Relaxed surfaces of SnV2O7 (Pa-3)

Miller indices refer to the conventional cell with roughly a = 8.7 Å. A slab's termination, or an adsorbate's site, needn't be the most stable one. Unless it was free, the lattice is the bulk crystal's, which may come from another functional.

A (100) slab (28 O, 4 Sn and 8 V atoms), relaxed in r2SCAN+rVV10+U with the first 16 atoms held:
40
Lattice="8.7326 0 0 0 8.7326 0 0 0 24.1748" pbc="T T F"
O 6.108 3.485 9.19
O 6.991 7.851 9.19
O 8.195 1.742 9.535
O 4.904 6.108 9.535
V 7.713 3.346 9.673
V 5.386 7.713 9.673
O 3.485 3.829 10.395
O 0.882 8.195 10.395
O 7.851 3.829 11.277
O 5.248 8.195 11.277
V 3.346 3.346 11.999
V 1.02 7.713 11.999
O 3.829 1.742 12.138
O 0.537 6.108 12.138
O 1.742 3.485 12.482
O 2.624 7.851 12.482
O 3.569 0.498 6.165
O 0.797 4.866 6.164
V 3.35 1.069 7.613
O 3.957 2.718 7.637
V 1.017 5.435 7.613
O 0.412 7.085 7.637
O 1.654 0.962 8.029
O 2.711 5.324 8.03
O 4.363 0.015 8.734
Sn 4.296 4.34 8.712
O 0.003 4.381 8.733
Sn 0.071 8.707 8.711
O 8.729 0.015 12.938
O 4.369 4.381 12.938
Sn 8.661 4.341 12.961
Sn 4.437 8.705 12.961
O 6.021 0.958 13.644
O 7.077 5.327 13.642
O 8.32 2.718 14.033
O 4.774 7.084 14.037
V 7.716 1.068 14.059
V 5.382 5.435 14.06
O 7.938 0.499 15.508
O 5.164 4.863 15.508
